Relaxed structures: amorphous Zn61Ge30Sn9 oxide

A learned potential made each cell by melting and quenching, and DFT then relaxed it at 0 K.

A cell of the glass, with its volume free (Ge12O57Sn4Zn25), relaxed in r2SCAN+rVV10:
98
Lattice="10.7596 0 0 0 10.7596 0 0 0 10.7596" pbc="T T T"
O 0.937 9.11 0.061
O 1.639 3.816 0.165
O 2.444 6.67 0.233
O 4.844 7.634 0.404
Sn 3.385 2.75 0.569
O 6.313 10.298 0.595
O 9.178 9.795 0.747
O 7.78 7.376 0.799
Zn 4.407 10.588 0.941
O 5.222 1.992 0.951
Zn 9.836 0.846 1.208
O 2.712 0.889 1.276
O 8.126 4.716 1.527
Ge 10.664 8.992 1.512
O 8.03 1.656 1.674
O 10.295 2.855 1.657
Ge 1.941 6.682 1.945
Ge 4.775 7.695 2.163
Zn 7.08 10.708 2.325
Ge 8.611 3.239 2.392
O 3.581 3.469 2.451
O 9.88 7.724 2.474
O 1.554 8.3 2.508
O 0.98 5.38 2.572
Ge 8.047 7.659 2.557
O 4.499 9.335 2.644
O 0.089 10.475 2.564
Zn 5.23 2.489 2.84
O 3.543 6.542 2.783
O 6.221 7.063 2.831
Zn 1.878 0.441 2.922
Zn 1.851 3.709 3.271
O 7.808 9.25 3.316
O 6.946 3.285 3.492
Zn 6.734 5.263 3.467
Zn 10.165 5.612 3.725
O 5.875 0.773 3.849
O 8.316 6.387 3.828
O 9.457 3.702 3.919
O 1.433 1.972 4.09
Zn 9.464 9.915 4.11
O 8.877 0.994 4.453
Zn 1.707 8.778 4.517
Zn 4.81 9.969 4.488
O 2.888 10.407 4.592
Zn 10.393 2.141 4.738
Zn 3.462 5.956 4.729
O 5.281 5.43 4.839
Sn 7.173 1.792 5.037
O 2.16 4.579 5.042
O 0.068 9.343 5.265
Zn 2.583 1.231 5.504
O 10.248 5.82 5.672
O 2.536 7.402 5.713
Zn 8.507 6.803 5.804
O 5.667 2.8 5.94
Ge 5.945 4.54 6.186
O 8.124 8.634 6.218
O 5.223 9.029 6.248
O 7.562 5.161 6.36
O 0.135 3.013 6.486
Ge 1.666 3.83 6.539
Zn 9.326 4.232 6.458
O 8.235 2.559 6.729
Zn 0.963 6.607 6.727
O 6.936 0.371 6.774
O 2.898 2.529 6.828
Zn 10.009 9.014 6.904
Zn 3.797 7.865 7.056
Ge 6.769 9.336 7.073
O 4.855 4.739 7.551
O 1.814 5.039 7.793
O 10.328 7.278 7.856
Ge 7.433 1.649 7.979
Sn 4.214 2.969 8.347
O 4.475 7.325 8.734
O 1.983 7.854 8.746
O 10.391 9.69 8.66
O 5.991 2.219 8.801
O 7.11 9.218 8.781
Zn 5.441 5.68 9.331
O 7.28 5.766 9.308
Ge 0.267 8.097 9.327
O 8.247 1.179 9.426
O 3.147 1.786 9.526
Zn 8.817 10.091 9.645
Zn 2.191 5.212 9.666
O 9.763 4.137 9.834
O 4.066 4.301 9.957
Ge 3.354 8.013 9.973
O 3.465 9.748 10.151
Zn 1.834 0.185 10.272
O 0.23 1.361 10.343
O 10.364 6.925 10.538
Zn 6.571 8.531 10.522
Sn 8.714 5.753 10.592
Ge 0.049 3.069 10.715
Zn 6.772 1.429 10.75

A cell of the glass, with its volume free (Ge13O60Sn4Zn26), relaxed in r2SCAN+rVV10:
103
Lattice="10.8764 0 0 0 10.8764 0 0 0 10.8764" pbc="T T T"
Ge 5.849 8.278 0.019
Zn 1.517 3.986 0.179
O 7.835 4.524 0.181
O 10.47 0.496 0.449
O 4.195 7.674 0.45
Ge 2.999 1.259 0.532
O 7.173 7.282 0.609
Sn 9.712 5.246 0.788
Zn 8.163 10.14 0.891
O 4.415 2.318 1.002
O 6.161 9.77 0.973
Zn 6.076 1.125 1.193
O 8.042 1.305 1.242
O 0.607 4.814 1.687
O 3.465 4.842 1.892
Zn 0.585 10.71 1.937
O 2.254 0.772 2.055
Zn 4.095 6.627 2.177
Ge 4.322 3.45 2.428
O 8.991 5.952 2.503
O 8.399 9.073 2.536
Sn 7.564 7.285 2.618
Zn 5.297 9.561 2.753
Zn 8.754 1.755 2.916
O 6.017 3.665 2.872
O 5.191 0.567 2.956
O 2.362 6.978 2.953
O 5.571 7.638 2.983
O 0.718 9.105 3.008
Zn 1.762 5.118 3.236
O 10.103 0.379 3.358
O 3.305 2.79 3.681
Zn 9.826 9.329 3.707
O 3.458 9.529 3.741
Sn 3.381 0.771 3.812
Ge 2.09 8.429 3.821
O 10.3 2.853 3.952
O 7.486 1.741 4.365
Ge 6.642 3.257 4.495
Ge 0.018 1.345 4.625
O 4.169 5.749 4.616
O 1.614 0.719 4.821
O 7.39 7.323 4.752
O 7.84 4.381 5.018
Zn 9.835 4.357 5.034
Zn 5.301 7.328 4.998
O 1.162 4.995 5.186
O 7.332 9.977 5.471
O 1.796 8.041 5.573
O 9.888 8.818 5.563
O 4.092 0.691 5.728
O 5.372 3.266 5.7
O 9.532 6.115 5.793
Ge 8.155 8.482 5.859
Zn 8.113 0.829 5.954
Ge 4.566 4.804 6.012
O 10.047 0.824 6.105
Sn 0.314 6.908 6.326
Zn 5.61 10.474 6.269
O 4.884 8.629 6.444
Zn 7.706 5.638 6.498
Ge 1.458 4.14 6.78
O 5.746 5.909 6.759
Ge 2.885 0.989 7.012
O 1.687 2.302 7.026
Zn 0.177 9.954 6.992
O 10.525 3.653 7.055
O 3.272 4.331 7.113
Zn 3.077 8.612 7.145
O 6.717 1.009 7.288
O 2.135 10.307 7.308
O 7.804 7.909 7.478
Zn 10.35 1.892 7.841
O 1.002 5.641 7.79
Zn 5.849 7.57 7.9
O 10.797 8.138 7.893
O 3.988 1.379 8.349
O 8.226 5.362 8.391
O 10.697 0.156 8.576
Zn 10.058 4.703 8.707
Ge 6.942 1.952 8.755
O 8.663 2.227 8.926
O 6.061 3.528 8.927
O 2.837 7.706 8.871
Zn 3.648 3.176 9.023
Zn 9.036 7.72 9.017
O 5.615 8.96 9.273
Zn 4.955 10.794 9.305
Zn 0.974 7.237 9.358
O 5.783 6.255 9.525
Ge 6.982 4.945 9.585
Zn 3.832 6.228 9.755
O 2.894 4.654 9.893
O 6.326 1.004 10.071
O 10.186 6.441 10.082
Ge 10.569 10.151 10.061
O 8.994 9.344 10.154
O 2.029 2.199 10.373
O 10.4 3.717 10.425
Zn 2.861 8.951 10.44
O 0.936 9.012 10.565
Zn 9.306 2.109 10.801
O 3.651 10.653 10.767

A cell of the glass, with its volume free (Ge13O58Sn3Zn26), relaxed in r2SCAN+rVV10:
100
Lattice="10.6848 0 0 0 10.6848 0 0 0 10.6848" pbc="T T T"
O 10.197 8.99 0.422
Ge 1.23 2.643 0.747
O 5.034 4.566 0.737
Zn 8.474 8.035 0.718
Zn 4.641 2.646 0.809
O 0.639 4.335 0.805
Zn 4.21 9.993 0.821
O 8.245 4.393 1.218
O 2.843 2.92 1.375
Zn 6.53 5.779 1.499
O 2.634 6.815 1.624
O 6.375 2.091 1.677
O 0.756 1.343 1.876
O 4.955 8.516 2.039
Zn 1.025 5.737 2.22
O 3.689 0.459 2.312
Ge 7.608 3.178 2.296
O 7.681 7.132 2.287
Zn 10.333 9.019 2.338
O 8.882 2.116 2.832
Ge 3.849 7.336 2.787
Ge 1.987 0.544 2.897
O 8.475 9.755 2.916
O 10.651 7.181 3.041
O 1.29 9.681 3.131
O 5.041 6.026 3.161
Zn 6.692 8.595 3.166
Zn 2.778 3.318 3.356
O 7.113 4.395 3.489
Zn 8.972 6.216 3.502
Zn 4.984 1.168 3.645
Ge 8.417 0.615 3.72
O 4.668 3.171 3.658
O 2.005 4.965 3.819
Ge 5.472 4.618 4.166
O 10.039 4.673 4.159
O 6.791 0.958 4.292
O 2.162 1.653 4.277
O 3.111 7.834 4.285
Zn 1.176 8.105 4.446
O 6.001 8.944 4.94
O 9.633 0.944 4.954
Zn 9.646 2.917 5.012
Ge 0.841 4.961 5.147
O 4.148 0.245 5.338
O 8.2 6.534 5.425
Zn 4.133 8.899 5.557
O 10.559 8.963 5.609
O 5.795 5.054 5.825
Zn 6.321 0.137 6.029
O 0.753 6.516 5.958
Ge 2.895 1.279 6.066
O 8.099 3.471 6.077
O 3.537 2.904 6.17
O 0.579 3.543 6.162
Zn 7.201 8.216 6.233
Ge 7.522 5.1 6.296
Zn 9.782 7.363 6.399
O 3.081 5.491 6.555
O 1.245 1.009 6.726
Sn 10.062 10.525 6.693
O 8.044 10.025 6.765
O 3.173 8.61 7.22
O 6.04 1.639 7.338
Ge 3.476 4.095 7.446
Zn 2.213 6.952 7.372
O 9.572 1.552 7.682
Zn 7.789 2.367 7.701
O 6.304 7.296 7.667
O 3.338 0.887 7.946
Sn 0.561 2.59 8.015
O 8.014 5.382 7.959
O 8.984 7.923 8.028
O 5.639 9.91 8.188
Ge 5.002 0.83 8.505
O 4.879 3.991 8.531
Zn 4.729 8.21 8.504
O 0.313 9.841 8.476
Zn 2.267 9.93 8.454
O 2.166 3.717 8.625
Zn 7.593 9.84 8.738
O 10.241 4.08 8.922
Ge 7.623 7.03 8.886
O 1.348 6.912 9.181
Zn 10.451 8.025 9.372
O 7.465 2.971 9.515
O 4.07 6.576 9.458
Zn 1.008 5.123 9.662
Ge 5.069 5.203 9.788
Sn 8.569 4.526 9.894
O 0.786 1.732 9.959
O 6.724 5.791 10.047
O 7.178 8.375 10.012
O 3.279 9.277 10.038
O 8.383 0.258 10.06
O 9.117 6.451 10.138
Zn 10.261 0.088 10.155
O 5.083 1.082 10.273
Zn 2.678 7.516 10.523
Zn 7.112 1.427 10.657

A cell of the glass, with its volume free (Ge12O57Sn4Zn25), relaxed in r2SCAN+rVV10:
98
Lattice="10.7731 0 0 0 10.7731 0 0 0 10.7731" pbc="T T T"
Zn 3.394 1.162 0.048
O 2.529 6.05 0.036
Ge 8.363 0.747 0.23
Ge 0.242 2.199 0.364
O 3.38 3.278 0.409
Zn 7.369 5.813 0.433
O 1.321 0.791 0.462
O 5.487 5.212 0.531
O 9.403 10.086 0.463
Ge 5.143 3.49 0.697
O 9.333 2.077 0.863
Zn 6.062 9.217 0.875
Zn 4.182 6.621 1.15
O 6.946 0.362 1.177
Sn 2.027 4.513 1.332
Zn 10.198 6.484 1.547
O 3.647 0.548 1.757
O 4.617 8.286 1.779
O 8.288 6.09 2.026
O 0.95 2.726 2.066
O 5.555 3.08 2.342
O 0.576 5.347 2.398
Sn 1.865 0.893 2.613
O 3.408 5.345 2.577
O 1.121 9.85 2.588
O 9.777 8.09 2.727
O 7.033 8.794 2.678
Zn 7.275 0.007 3.096
Zn 4.62 1.591 3.094
Ge 8.106 7.508 3.064
Zn 4.937 4.539 3.586
Zn 4.877 8.805 3.612
Ge 10.562 9.429 3.6
Zn 0.012 4.028 3.711
O 9.227 10.634 3.682
O 5.368 0.017 3.828
O 2.876 2.045 3.882
O 9.425 2.919 4.384
Zn 2.684 6.037 4.372
O 0.48 0.902 4.685
O 6.441 4.75 4.678
O 8.06 7.003 4.712
O 3.473 7.788 4.711
O 7.481 1.298 4.813
Ge 9.379 1.215 4.935
Zn 7.64 3.408 4.955
O 1.175 4.865 5.021
O 0.416 8.754 5.061
Zn 2.504 3.328 5.271
O 3.821 4.7 5.265
O 6.051 9.022 5.389
O 2.819 10.344 5.482
Sn 5.822 0.377 5.76
Ge 7.374 8.049 5.959
Ge 1.511 0.602 6.104
Ge 2.92 8.661 6.127
O 4.893 2.083 6.152
Zn 5.423 4.238 6.287
O 8.696 9.194 6.268
O 9.457 1.095 6.693
Zn 0.884 5.717 6.699
O 1.935 2.168 6.78
O 1.738 7.662 7.028
Sn 10.551 8.531 6.951
O 7.432 3.723 7.104
O 10.043 6.633 7.181
O 7.07 6.933 7.243
O 4.131 9.073 7.365
O 0.879 10.316 7.389
O 6.479 0.077 7.572
Zn 8.531 5.475 7.623
Zn 3.739 2.427 7.704
Zn 8.382 10.533 7.765
Zn 8.745 2.468 7.867
O 9.928 4.006 7.993
O 4.616 4.169 8.156
O 1.853 4.73 8.173
O 9.607 9.186 8.686
Ge 0.63 3.664 8.799
Zn 6.434 3.878 8.837
O 3.5 0.993 8.975
Zn 6.461 7.08 9.024
Zn 1.567 0.185 9.141
Zn 3.51 5.459 9.062
Ge 4.034 8.867 9.102
Zn 5.701 0.788 9.185
O 0.408 1.934 9.233
O 8.107 1.098 9.302
O 7.521 5.385 9.395
O 4.543 7.173 9.374
O 2.383 9.138 9.703
O 5.251 9.801 9.947
O 5.921 2.536 10.207
Ge 9.187 8.628 10.285
Zn 1.522 7.618 10.365
O 7.539 8.007 10.507
O 0.582 3.961 10.624
O 10.422 7.415 10.669

A cell of the glass, with its volume free (Ge13O60Sn4Zn26), relaxed in r2SCAN+rVV10:
103
Lattice="10.9138 0 0 0 10.9138 0 0 0 10.9138" pbc="T T T"
O 1.272 4.171 0.111
O 3.427 5.522 0.105
O 2.653 8.052 0.149
Zn 6.653 2.647 0.248
Sn 3.271 3.469 0.211
Zn 9.303 1.432 0.316
O 9.802 5.22 0.496
Sn 2.734 9.927 1.032
O 6.429 9.459 1.06
O 4.957 2.966 1.171
Ge 10.851 4.047 1.281
Ge 3.377 6.866 1.25
Ge 10.258 9.324 1.298
O 10.62 2.309 1.433
O 5.187 6.765 1.463
O 9.077 10.673 1.516
Zn 8.655 6.413 1.584
Zn 5.707 4.791 1.848
O 0.903 9.918 1.81
O 3.586 0.482 2.058
O 7.726 2.047 2.11
O 2.625 3.345 2.194
Ge 5.631 8.356 2.176
O 9.786 7.955 2.315
O 3.899 8.741 2.265
O 2.372 6.487 2.608
O 7.58 5.278 2.689
Ge 8.301 0.589 2.91
Ge 3.219 1.879 2.964
O 0.044 4.328 3.039
Zn 0.051 2.249 3.434
Zn 7.588 3.538 3.371
Zn 1.868 4.775 3.404
O 6.697 7.893 3.45
O 7.021 10.66 3.733
O 5.304 4.752 3.842
O 9.619 0.949 4.017
O 1.8 1.64 4
O 4.52 2.264 4.115
Zn 10.566 7.976 4.068
Zn 6.586 6.125 4.358
Zn 2.874 7.109 4.44
Zn 5.876 1 4.698
O 7.265 2.434 4.949
O 2.895 5.087 4.989
O 4.266 8.214 5.033
Zn 7.037 9.07 4.98
Ge 4.274 3.955 5.108
O 1.134 7.613 5.071
O 9.102 8.644 5.292
O 7.798 5.027 5.634
O 2.714 10.648 5.629
Zn 9.289 1.521 5.849
O 0.177 2.447 5.863
O 5.621 10.394 6.01
Sn 1.948 1.514 6.052
Ge 3.972 9.562 6.062
O 6.73 7.479 6.246
O 3.351 2.862 6.315
Ge 7.155 3.455 6.428
O 5.459 4.182 6.498
Zn 10.537 4.07 6.786
O 10.284 5.994 6.792
Ge 9.455 9.415 6.849
Sn 8.376 6.501 6.896
Zn 0.862 7.292 6.913
O 8.605 0.044 6.992
O 8.813 3.074 7.091
O 0.205 9.301 7.401
O 6.562 2.175 7.66
O 3.924 8.916 7.726
Zn 6.229 0.221 7.777
Zn 5.713 8.109 7.771
Zn 4.613 2.789 7.886
O 1.679 1.143 8.021
O 8.725 8.22 7.968
O 4.373 0.839 8.271
O 2.018 6.658 8.441
Zn 8.402 1.779 8.644
O 7.897 5.516 8.625
O 0.015 3.981 8.712
Zn 3.802 5.69 9.015
O 3.571 3.805 9.127
O 5.393 6.732 9.081
Zn 2.665 8.378 9.115
O 6.548 9.505 9.067
Zn 0.072 10.232 9.136
Ge 2.961 0.566 9.234
Zn 0.656 2.27 9.364
O 10.09 0.963 9.466
Zn 1.158 5.315 9.463
Zn 9.241 4.445 9.64
Zn 8.29 8.646 9.813
O 1.908 10.102 9.792
Ge 6.759 6.024 9.948
O 6.814 0.879 10.304
O 8.396 2.876 10.264
O 2.379 1.709 10.49
O 10.061 9.031 10.499
Ge 5.923 10.35 10.544
O 4.171 10.424 10.525
O 6.346 4.653 10.852
O 7.692 7.175 10.893

A cell of the glass, with its volume free (Ge12O57Sn4Zn25), relaxed in r2SCAN+rVV10:
98
Lattice="10.5562 0 0 0 10.5562 0 0 0 10.5562" pbc="T T T"
O 1.71 6.03 0.196
Ge 5.53 3.676 0.3
Zn 6.09 7.664 0.276
O 6.913 0.654 0.616
O 4.664 2.108 0.662
O 4.187 7.519 0.671
O 1.532 2.811 0.754
Zn 8.736 7.997 0.978
O 8.868 2.762 1.16
O 0.055 8.107 1.248
Zn 3.639 9.195 1.432
Ge 0.716 6.553 1.584
Zn 10.54 3.54 1.719
O 6.147 4.331 1.796
Sn 3.728 5.921 1.751
O 7.221 7.244 1.757
Zn 0.174 10.027 1.811
Zn 3.129 2.419 1.926
O 5.483 9.575 2.013
O 9.953 5.504 2.059
O 8.594 9.692 2.22
O 2.091 9.595 2.323
Ge 6.973 10.48 2.32
Zn 7.607 3.222 2.544
O 3.301 4.205 2.569
O 1.999 6.521 2.81
Zn 6.76 5.865 3.046
O 6.892 1.527 3.208
O 4.818 6.511 3.409
O 0.389 0.382 3.593
O 2.763 1.615 3.617
O 0.398 3.716 3.621
Zn 5.381 8.409 3.749
Ge 2.305 10.493 3.808
Zn 1.997 4.778 3.921
Zn 8.468 8.469 3.855
O 7.818 4.465 4.054
Zn 9.635 5.062 4.143
O 6.898 9.75 4.149
Zn 0.87 2.112 4.379
O 3.828 9.597 4.415
O 7.27 7.165 4.592
O 10.061 8.322 5.024
Sn 6.93 0.932 5.13
Zn 4.293 5.938 5.295
Zn 10.279 10.188 5.316
O 2.939 4.628 5.566
O 1.769 10.209 5.568
O 8.841 0.897 5.676
O 0.112 5.669 5.724
O 2.27 7.487 5.652
O 4.95 7.861 5.894
O 6.226 2.605 6.042
Zn 7.321 4.285 5.996
Ge 3.413 8.804 5.981
Ge 0.538 7.335 6.07
Ge 6.776 7.199 6.286
O 3.51 1.65 6.422
O 0.945 2.207 6.352
O 5.896 5.599 6.48
O 5.796 0.21 6.644
O 8.905 3.54 6.831
Sn 2.5 3.437 7.078
O 8.272 6.376 7.077
O 7.33 8.677 7.114
Ge 2.039 0.597 7.167
Ge 5.053 2.026 7.29
Sn 9.547 1.745 7.397
Zn 10.1 4.883 7.546
O 3.174 9.685 7.532
O 0.267 0.045 7.563
O 0.453 7.647 7.824
O 4.371 3.612 7.908
Ge 6.756 10.066 8.035
O 1.468 4.622 8.32
O 8.231 0.401 8.442
Zn 5 5.511 8.442
O 3.653 6.956 8.375
O 2.227 1.734 8.563
O 5.648 1.254 8.781
Zn 1.837 6.605 8.786
Ge 8.197 6.674 8.825
Zn 10.141 9.306 8.905
Zn 3.961 8.66 9.142
O 9.848 2.436 9.232
O 9.34 5.43 9.344
O 6.507 6.521 9.299
O 5.895 9.395 9.461
O 6.698 3.633 9.598
O 8.702 8.192 9.574
Zn 0.965 1.492 9.996
Zn 8.565 3.805 10.03
Zn 2.195 4.183 10.146
Ge 5.246 0.557 10.375
Zn 8.724 1.101 10.444
O 3.68 10.279 10.358
O 10.398 0.005 10.513
O 4.146 4.764 10.484
